Relaxed point defects in GaInAs2 (F-43m)

Each is one defect in a periodic cell, named by the atoms that it adds and removes. Nearby atoms may have rearranged, and its site needn't be the most stable one. Unless it was free, the lattice is the bulk crystal's, which may come from another functional.

One interstitial Ga atom (As32Ga17In16, charge +2, atomic moments summing to 0.6 μB), relaxed in r2SCAN:
65
Lattice="0 11.7924 0 -11.7924 0 0 0 0 11.7924" pbc="T T T"
As -5.874 0.017 0.007
As -11.774 5.917 0.007
As -8.874 2.917 0.092
As -2.947 8.844 0.103
In -4.303 1.434 1.436
Ga -7.388 4.403 1.364
Ga -4.416 7.376 1.441
In -10.356 7.488 1.436
Ga -10.336 1.456 1.46
In -1.468 4.428 1.46
In -7.364 10.325 1.46
Ga -1.488 10.303 1.476
As -8.866 0.089 2.916
As -11.702 2.926 2.915
As -6.006 2.921 2.934
As -8.87 5.786 2.935
As -2.927 6.043 2.904
As -5.749 8.865 2.904
As -0.128 8.868 2.971
As -2.922 11.663 2.971
Ga -7.387 1.355 4.415
In -1.469 1.482 4.423
Ga -10.437 4.405 4.414
In -4.266 4.422 4.407
Ga -1.48 7.373 4.409
In -7.369 7.525 4.407
In -10.31 10.321 4.423
Ga -4.418 10.311 4.409
Ga -7.337 4.454 4.453
As -8.882 2.911 5.799
As -2.942 8.849 5.751
As -11.778 0.013 5.903
As -5.891 5.901 5.911
As -0.042 5.9 5.907
As -5.891 11.75 5.907
As -2.938 2.915 6.039
As -8.877 8.853 6.039
Ga -4.424 1.448 7.371
Ga -1.49 4.408 7.382
Ga -10.344 7.368 7.371
In -4.342 7.448 7.439
Ga -7.383 10.301 7.382
In -1.48 10.312 7.369
In -10.361 1.429 7.493
In -7.385 4.406 7.519
As -2.948 0.11 8.835
As -2.943 5.773 8.849
As -11.682 8.844 8.835
As -6.018 8.847 8.849
As -5.753 2.917 8.859
As -0.133 2.972 8.873
As -8.874 6.039 8.859
As -8.819 11.658 8.873
In -7.364 1.478 10.32
Ga -1.488 1.463 10.31
In -10.314 4.427 10.32
Ga -4.417 4.418 10.306
Ga -7.373 7.374 10.305
In -1.474 7.382 10.308
Ga -10.329 10.303 10.31
In -4.41 10.317 10.308
As -2.928 2.975 11.655
As -8.816 8.863 11.655
As -5.891 5.9 11.762
As -0.016 11.775 11.785

One interstitial In atom (As32Ga16In17, charge +3), loosely relaxed in r2SCAN:
65
Lattice="0 11.7924 0 -11.7924 0 0 0 0 11.7924" pbc="T T T"
As -5.88 0.031 0.017
As -11.757 5.912 0.02
As -8.891 2.902 0.081
As -2.942 8.851 0.1
Ga -7.397 4.395 1.314
Ga -10.349 1.444 1.448
In -4.228 1.403 1.384
Ga -4.41 7.387 1.431
In -10.376 7.554 1.39
In -1.457 4.435 1.469
In -7.359 10.334 1.469
Ga -1.487 10.302 1.484
As -8.889 0.077 2.908
As -11.714 2.906 2.909
As -5.989 2.879 2.88
As -8.906 5.797 2.891
As -2.922 6.055 2.888
As -5.744 8.869 2.892
As -0.131 8.868 2.983
As -2.92 11.653 2.985
Ga -7.399 1.306 4.402
In -1.477 1.481 4.43
Ga -10.482 4.392 4.409
In -4.228 4.431 4.4
Ga -1.478 7.364 4.407
In -7.362 7.558 4.408
In -10.311 10.315 4.431
Ga -4.431 10.31 4.407
In -7.339 4.434 4.47
As -2.93 8.861 5.742
As -8.928 2.867 5.825
As -11.775 0.017 5.903
As -0.047 5.897 5.914
As -5.831 5.96 5.944
As -5.897 11.745 5.912
As -2.946 2.908 6.042
As -8.886 8.848 6.044
Ga -4.427 1.443 7.372
Ga -1.498 4.404 7.376
Ga -10.352 7.369 7.376
Ga -7.386 10.293 7.376
In -1.477 10.319 7.373
In -4.277 7.509 7.491
In -10.403 1.381 7.558
In -7.367 4.431 7.555
As -2.954 0.11 8.837
As -11.686 8.843 8.837
As -5.751 2.91 8.862
As -0.146 2.976 8.878
As -2.933 5.768 8.861
As -8.886 6.044 8.864
As -6.023 8.854 8.857
As -8.811 11.641 8.884
In -7.367 1.479 10.318
Ga -1.492 1.463 10.307
In -10.314 4.423 10.316
Ga -4.427 4.425 10.301
Ga -7.369 7.367 10.302
In -1.46 7.378 10.323
Ga -10.332 10.3 10.312
In -4.416 10.328 10.318
As -2.913 3 11.642
As -8.793 8.88 11.643
As -5.887 5.907 11.76
As -0.026 11.769 11.781

One As vacancy (As63Ga32In32, charge +3), relaxed in r2SCAN:
127
Lattice="-11.7924 0 11.7924 0 11.7924 11.7924 -11.7924 11.7924 0" pbc="T T T"
As 0 0.001 0
As -5.894 5.904 0.025
In -4.417 4.415 4.419
In -7.372 7.37 4.421
In -10.299 10.294 4.42
In -13.287 13.281 4.422
As -5.898 0.036 5.896
As -11.769 5.902 5.899
As -5.894 5.893 5.895
As -0.026 5.905 5.892
As -11.793 11.789 5.874
As -5.896 11.778 5.896
As -8.836 8.84 6.016
As -14.741 14.745 6.015
In -7.372 4.417 7.372
Ga -10.296 7.384 7.382
In -4.419 7.371 7.372
In -13.255 10.326 7.392
Ga -7.377 10.303 7.378
Ga -16.203 13.291 7.382
In -10.329 13.253 7.392
Ga -13.284 16.21 7.378
As -8.84 6.01 8.838
As -11.673 8.842 8.844
As -6.014 8.84 8.836
As -8.842 11.671 8.842
As -14.743 11.91 8.839
As -17.572 14.746 8.842
As -11.912 14.744 8.837
As -14.745 17.569 8.839
In -10.296 4.414 10.3
In -13.256 7.393 10.33
Ga -7.383 7.384 10.293
In -16.188 10.325 10.329
Ga -10.322 10.324 10.319
In -4.419 10.294 10.302
In -19.164 13.282 10.299
Ga -13.271 13.273 10.314
In -7.393 13.252 10.332
Ga -16.209 16.211 10.299
In -10.328 16.187 10.33
In -13.286 19.16 10.3
As -8.845 8.843 11.669
As -14.748 14.746 11.67
As -11.79 5.872 11.791
As -5.901 5.902 11.766
As -17.707 11.79 11.789
As -11.794 11.801 11.791
As -5.875 11.787 11.795
As -11.791 17.705 11.792
As -14.739 8.842 11.915
As -20.639 14.731 11.903
As -8.838 14.743 11.916
As -14.732 20.638 11.904
Ga -19.16 16.219 13.213
Ga -16.217 19.162 13.215
In -13.284 4.416 13.284
Ga -16.202 7.385 13.29
In -10.328 7.393 13.255
In -19.164 10.296 13.282
Ga -13.265 10.325 13.266
In -7.394 10.325 13.255
Ga -22.105 13.27 13.272
In -16.191 13.254 13.256
Ga -10.317 13.271 13.271
In -4.42 13.281 13.287
In -13.256 16.189 13.255
Ga -7.378 16.21 13.285
In -10.298 19.161 13.285
Ga -13.269 22.107 13.27
As -14.744 6.01 14.743
As -17.572 8.841 14.748
As -11.912 8.844 14.739
As -14.744 11.672 14.745
As -20.643 11.896 14.733
As -8.842 11.91 14.742
As -23.477 14.731 14.738
As -17.852 14.737 14.73
As -11.674 14.745 14.747
As -6.014 14.745 14.741
As -20.643 17.521 14.737
As -8.839 17.569 14.746
As -14.736 17.847 14.733
As -17.526 20.643 14.74
As -11.901 20.64 14.732
As -14.736 23.47 14.737
In -15.994 15.991 15.997
In -19.38 19.377 15.997
Ga -13.289 7.387 16.2
Ga -16.208 10.303 16.207
In -10.327 10.325 16.191
Ga -19.165 13.217 16.211
In -13.256 13.254 16.194
Ga -7.384 13.292 16.201
Ga -22.169 16.22 16.219
Ga -10.302 16.211 16.207
Ga -13.216 19.163 16.214
Ga -16.223 22.17 16.221
As -20.649 14.736 17.522
As -14.74 20.645 17.523
As -14.748 8.841 17.57
As -8.843 14.747 17.57
As -11.788 11.789 17.709
As -14.731 14.735 17.857
As -20.637 20.641 17.853
In -13.283 10.295 19.165
Ga -16.213 13.216 19.167
In -10.296 13.283 19.165
Ga -13.213 16.219 19.162
Ga -22.162 19.162 19.163
Ga -19.156 22.166 19.157
In -19.381 15.989 19.381
In -15.994 19.378 19.378
As -14.733 11.895 20.644
As -11.9 14.732 20.64
As -14.737 17.52 20.644
As -20.643 17.846 20.641
As -23.476 20.639 20.646
As -17.849 20.643 20.636
As -20.64 23.47 20.641
As -17.525 14.734 20.65
Ga -13.272 13.271 22.104
Ga -22.108 22.107 22.107
Ga -16.22 16.22 22.169
Ga -19.162 19.163 22.159
As -14.737 14.731 23.475
As -20.645 20.64 23.474

As in place of one In atom (As65Ga32In31, charge +2), relaxed in r2SCAN:
128
Lattice="-11.7924 0 11.7924 0 11.7924 11.7924 -11.7924 11.7924 0" pbc="T T T"
As -5.902 5.893 0.025
In -4.416 4.413 4.416
In -7.374 7.37 4.418
In -10.301 10.302 4.414
In -13.276 13.279 4.419
As -5.907 0.034 5.886
As -11.768 5.893 5.89
As -5.892 5.894 5.895
As -0.007 5.898 5.892
As -11.813 11.766 5.886
As -5.9 11.793 5.893
As -8.836 8.844 6.011
As -14.736 14.745 6.011
In -7.372 4.415 7.371
Ga -10.29 7.377 7.375
In -4.414 7.376 7.376
In -13.267 10.314 7.435
Ga -7.372 10.313 7.377
Ga -16.209 13.296 7.374
In -10.316 13.266 7.375
Ga -13.274 16.215 7.377
As -8.838 6.008 8.843
As -11.65 8.845 8.848
As -6.012 8.844 8.839
As -8.844 11.675 8.838
As -14.737 11.934 8.844
As -17.573 14.745 8.846
As -11.908 14.741 8.835
As -14.741 17.572 8.842
In -10.299 4.413 10.305
In -13.266 7.435 10.318
Ga -7.375 7.382 10.305
In -16.142 10.312 10.315
Ga -10.303 10.33 10.325
In -4.415 10.302 10.306
In -19.163 13.278 10.307
Ga -13.261 13.288 10.322
In -7.39 13.259 10.324
Ga -16.208 16.216 10.309
In -10.321 16.191 10.322
In -13.276 19.163 10.308
As -8.846 8.841 11.672
As -14.748 14.743 11.673
As -11.792 0.002 11.792
As -11.809 5.886 11.771
As -5.9 5.899 11.785
As -17.691 11.766 11.767
As -11.793 11.798 11.792
As -5.887 11.788 11.789
As -11.79 17.692 11.79
As -14.734 8.844 11.937
As -20.632 14.738 11.911
As -8.845 14.735 11.91
As -14.734 20.638 11.906
Ga -16.21 19.17 13.245
In -13.277 4.415 13.28
Ga -16.209 7.377 13.296
In -10.314 7.38 13.268
In -19.166 10.303 13.277
Ga -13.26 10.329 13.284
In -7.39 10.322 13.259
Ga -22.104 13.272 13.271
In -16.206 13.267 13.267
Ga -10.317 13.273 13.271
In -4.42 13.27 13.275
Ga -19.161 16.217 13.267
In -13.261 16.194 13.26
Ga -7.391 16.197 13.282
In -10.31 19.166 13.274
Ga -13.274 22.101 13.274
As -14.739 6.008 14.744
As -17.575 8.844 14.747
As -11.91 8.84 14.739
As -14.746 11.675 14.742
As -20.635 11.908 14.738
As -8.849 11.909 14.734
As -23.466 14.739 14.742
As -11.678 14.737 14.74
As -6.009 14.742 14.737
As -8.844 17.574 14.741
As -14.744 17.802 14.715
As -17.577 20.636 14.718
As -17.802 14.759 14.753
As -20.619 17.571 14.758
As -11.93 20.632 14.764
As -14.739 23.442 14.77
Ga -13.278 7.382 16.209
Ga -16.209 10.313 16.213
In -10.321 10.32 16.194
Ga -19.165 13.274 16.21
In -13.262 13.259 16.197
Ga -7.394 13.29 16.189
Ga -22.112 16.217 16.215
In -16.15 16.201 16.204
Ga -10.303 16.198 16.194
Ga -13.268 19.098 16.207
In -19.173 19.22 16.203
Ga -16.286 22.116 16.21
As -14.745 8.844 17.57
As -8.846 14.743 17.574
As -20.624 14.759 17.571
As -14.804 20.581 17.644
As -11.792 11.788 17.695
As -14.739 14.718 17.808
As -17.623 17.751 17.753
As -20.657 20.634 17.803
Ga -13.265 16.214 19.099
Ga -19.164 22.114 19.094
In -13.277 10.303 19.166
Ga -16.209 13.246 19.169
In -10.308 13.27 19.164
In -19.174 16.199 19.224
Ga -22.131 19.17 19.167
As -16.223 19.151 19.15
As -14.737 11.903 20.638
As -17.573 14.717 20.638
As -11.926 14.764 20.633
As -14.801 17.649 20.58
As -20.66 17.801 20.632
As -23.472 20.639 20.641
As -17.729 20.577 20.574
As -20.605 23.443 20.636
Ga -13.277 13.276 22.097
Ga -16.282 16.211 22.114
Ga -19.17 19.099 22.109
Ga -22.103 22.102 22.101
As -14.742 14.763 23.449
As -20.613 20.633 23.445

Ga in place of one As atom (As63Ga33In32, charge -2), relaxed in r2SCAN:
128
Lattice="-11.7924 0 11.7924 0 11.7924 11.7924 -11.7924 11.7924 0" pbc="T T T"
As -5.899 5.901 0.004
In -4.414 4.41 4.414
In -7.38 7.376 4.415
In -10.311 10.308 4.376
In -13.276 13.273 4.386
As -5.897 0.011 5.894
As -11.79 5.901 5.894
As -5.898 5.893 5.896
As -0.008 5.901 5.896
As -11.791 11.79 5.882
As -5.898 11.795 5.894
As -8.849 8.852 6.005
As -14.734 14.737 6.012
In -7.381 4.41 7.379
Ga -10.306 7.376 7.371
In -4.415 7.376 7.378
In -13.271 10.311 7.364
Ga -7.372 10.31 7.369
Ga -16.212 13.281 7.375
In -10.311 13.271 7.363
Ga -13.278 16.217 7.374
As -8.85 6.008 8.847
As -11.68 8.842 8.844
As -6.007 8.852 8.846
As -8.843 11.678 8.842
As -14.742 11.904 8.841
As -11.906 14.742 8.838
As -17.576 14.736 8.853
As -14.735 17.579 8.852
In -10.309 4.377 10.31
In -13.272 7.362 10.314
Ga -7.374 7.376 10.303
In -16.215 10.307 10.311
Ga -10.313 10.314 10.31
In -4.378 10.306 10.31
In -19.201 13.269 10.312
Ga -13.277 13.278 10.307
In -7.364 13.27 10.312
Ga -16.215 16.217 10.309
In -10.308 16.214 10.308
In -13.27 19.201 10.312
As -8.846 8.843 11.677
As -14.746 14.743 11.677
As -11.792 5.878 11.792
As -5.897 5.901 11.787
As -17.698 11.787 11.79
As -11.794 11.797 11.792
As -5.882 11.789 11.79
As -11.789 17.694 11.788
Ga -11.791 23.578 11.792
As -14.74 8.84 11.908
As -20.627 14.744 11.936
As -8.839 14.741 11.906
As -14.741 20.629 11.94
Ga -22.17 13.22 13.209
Ga -19.164 16.214 13.249
Ga -13.217 22.175 13.212
In -13.278 4.38 13.276
Ga -16.215 7.377 13.281
In -10.313 7.362 13.271
In -19.207 10.308 13.269
Ga -13.275 10.313 13.274
In -7.366 10.311 13.269
In -16.219 13.269 13.271
Ga -10.31 13.278 13.275
In -4.386 13.274 13.276
In -13.271 16.216 13.27
Ga -7.375 16.218 13.276
Ga -16.211 19.168 13.25
In -10.312 19.203 13.268
As -14.74 6.008 14.736
As -11.907 8.841 14.739
As -17.583 8.852 14.737
As -14.743 11.677 14.743
As -20.638 11.939 14.736
As -8.843 11.904 14.74
As -23.444 14.744 14.749
As -17.811 14.742 14.738
As -11.68 14.742 14.745
As -6.012 14.738 14.732
As -20.636 17.563 14.741
As -8.854 17.58 14.733
As -14.742 17.808 14.74
As -17.568 20.635 14.744
As -11.941 20.633 14.737
As -14.751 23.442 14.751
Ga -13.283 7.377 16.211
Ga -16.217 10.31 16.213
In -10.31 10.307 16.216
Ga -19.169 13.25 16.206
In -13.272 13.268 16.221
Ga -7.377 13.282 16.209
Ga -22.131 16.216 16.212
In -16.199 16.197 16.202
Ga -10.311 16.218 16.212
In -19.172 19.168 16.201
Ga -13.25 19.169 16.207
Ga -16.215 22.129 16.212
As -14.74 8.851 17.578
As -20.637 14.744 17.561
As -8.855 14.737 17.573
As -14.745 20.636 17.563
As -11.79 11.786 17.698
As -17.684 17.685 17.685
As -14.739 14.74 17.815
As -20.63 20.632 17.809
In -13.272 10.306 19.204
Ga -16.208 13.247 19.169
In -10.311 13.269 19.201
In -19.169 16.199 19.169
Ga -13.247 16.213 19.165
Ga -22.125 19.167 19.164
In -16.199 19.168 19.171
Ga -19.161 22.125 19.161
As -14.738 11.935 20.637
As -17.564 14.742 20.636
As -11.934 14.742 20.628
As -14.741 17.561 20.636
As -20.631 17.807 20.628
As -23.436 20.63 20.635
As -17.807 20.633 20.628
As -20.624 23.439 20.624
Ga -16.214 16.215 22.129
Ga -19.166 19.167 22.12
Ga -13.21 13.217 22.169
Ga -22.162 22.175 22.16
As -14.75 14.744 23.441
As -20.636 20.631 23.43

In in place of one As atom (As63Ga32In33, charge -2), relaxed in r2SCAN:
128
Lattice="-11.7924 0 11.7924 0 11.7924 11.7924 -11.7924 11.7924 0" pbc="T T T"
As -5.899 5.901 0.006
In -4.414 4.41 4.414
In -7.38 7.377 4.414
In -10.314 10.311 4.378
In -13.274 13.269 4.389
As -5.897 0.012 5.894
As -11.79 5.9 5.893
As -5.898 5.893 5.896
As -0.009 5.9 5.897
As -11.79 11.791 5.886
As -8.849 8.852 6.005
As -14.733 14.738 6.012
In -7.381 4.41 7.379
Ga -10.307 7.375 7.369
In -4.415 7.376 7.378
In -13.273 10.309 7.365
Ga -7.371 10.311 7.367
Ga -16.213 13.281 7.374
In -10.307 13.274 7.363
Ga -13.278 16.219 7.373
As -8.851 6.008 8.847
As -11.68 8.842 8.843
As -6.008 8.852 8.845
As -8.842 11.679 8.84
As -14.742 11.906 8.84
As -11.906 14.743 8.837
As -17.576 14.736 8.853
As -14.735 17.579 8.852
In -10.311 4.379 10.313
In -13.274 7.362 10.311
Ga -7.373 7.375 10.303
In -16.214 10.305 10.308
Ga -10.312 10.314 10.309
In -4.381 10.308 10.312
In -19.199 13.266 10.314
Ga -13.276 13.279 10.307
In -7.364 13.273 10.308
Ga -16.216 16.218 10.309
In -10.304 16.214 10.304
In -13.268 19.197 10.315
As -8.845 8.842 11.676
As -14.746 14.744 11.676
As -11.792 5.883 11.792
As -5.896 5.901 11.786
As -17.693 11.787 11.79
As -11.794 11.796 11.791
As -5.886 11.79 11.79
As -11.788 17.689 11.787
In -11.793 23.577 11.793
As -14.74 8.84 11.907
As -8.839 14.742 11.906
As -20.601 14.769 11.936
As -14.766 20.604 11.939
In -13.275 4.383 13.273
Ga -16.216 7.377 13.281
In -10.31 7.363 13.273
In -19.204 10.311 13.266
Ga -13.275 10.313 13.274
In -7.367 10.309 13.271
Ga -22.1 13.295 13.28
In -16.219 13.272 13.274
Ga -10.31 13.278 13.274
In -4.389 13.27 13.274
Ga -19.151 16.228 13.252
In -13.273 16.216 13.272
Ga -7.375 16.219 13.276
Ga -16.223 19.155 13.253
In -10.316 19.2 13.265
Ga -13.293 22.104 13.284
As -14.739 6.009 14.736
As -11.907 8.841 14.739
As -17.583 8.853 14.737
As -14.744 11.677 14.743
As -8.842 11.905 14.74
As -17.812 14.743 14.74
As -11.679 14.743 14.744
As -6.013 14.739 14.732
As -20.634 17.563 14.743
As -8.854 17.58 14.732
As -14.744 17.807 14.742
As -17.57 20.631 14.745
As -20.617 11.938 14.757
As -23.445 14.769 14.774
As -11.941 20.61 14.76
As -14.779 23.439 14.778
Ga -13.283 7.377 16.212
Ga -16.218 10.311 16.214
In -10.307 10.305 16.215
Ga -19.158 13.249 16.216
In -13.274 13.271 16.22
Ga -7.376 13.282 16.211
Ga -22.128 16.229 16.225
In -16.199 16.196 16.202
Ga -10.311 16.219 16.213
In -19.173 19.168 16.202
Ga -13.251 19.157 16.219
Ga -16.231 22.122 16.228
As -14.74 8.853 17.578
As -20.634 14.746 17.56
As -8.856 14.737 17.573
As -14.746 20.633 17.565
As -17.69 11.795 17.687
As -11.79 11.786 17.693
As -17.683 17.686 17.684
As -14.74 14.74 17.815
As -20.629 20.63 17.808
Ga -19.146 22.12 19.146
In -13.268 10.31 19.201
Ga -16.219 13.248 19.158
In -10.313 13.265 19.2
In -19.168 16.2 19.168
Ga -13.249 16.224 19.153
Ga -22.124 19.154 19.152
In -16.198 19.167 19.171
As -14.76 11.935 20.615
As -17.563 14.744 20.634
As -11.934 14.765 20.605
As -14.742 17.561 20.634
As -20.628 17.808 20.626
As -23.437 20.605 20.611
As -17.805 20.629 20.627
As -20.598 23.436 20.598
Ga -13.284 13.291 22.098
Ga -16.227 16.228 22.126
Ga -19.152 19.154 22.121
Ga -22.092 22.102 22.088
As -14.775 14.769 23.442
As -20.612 20.607 23.431
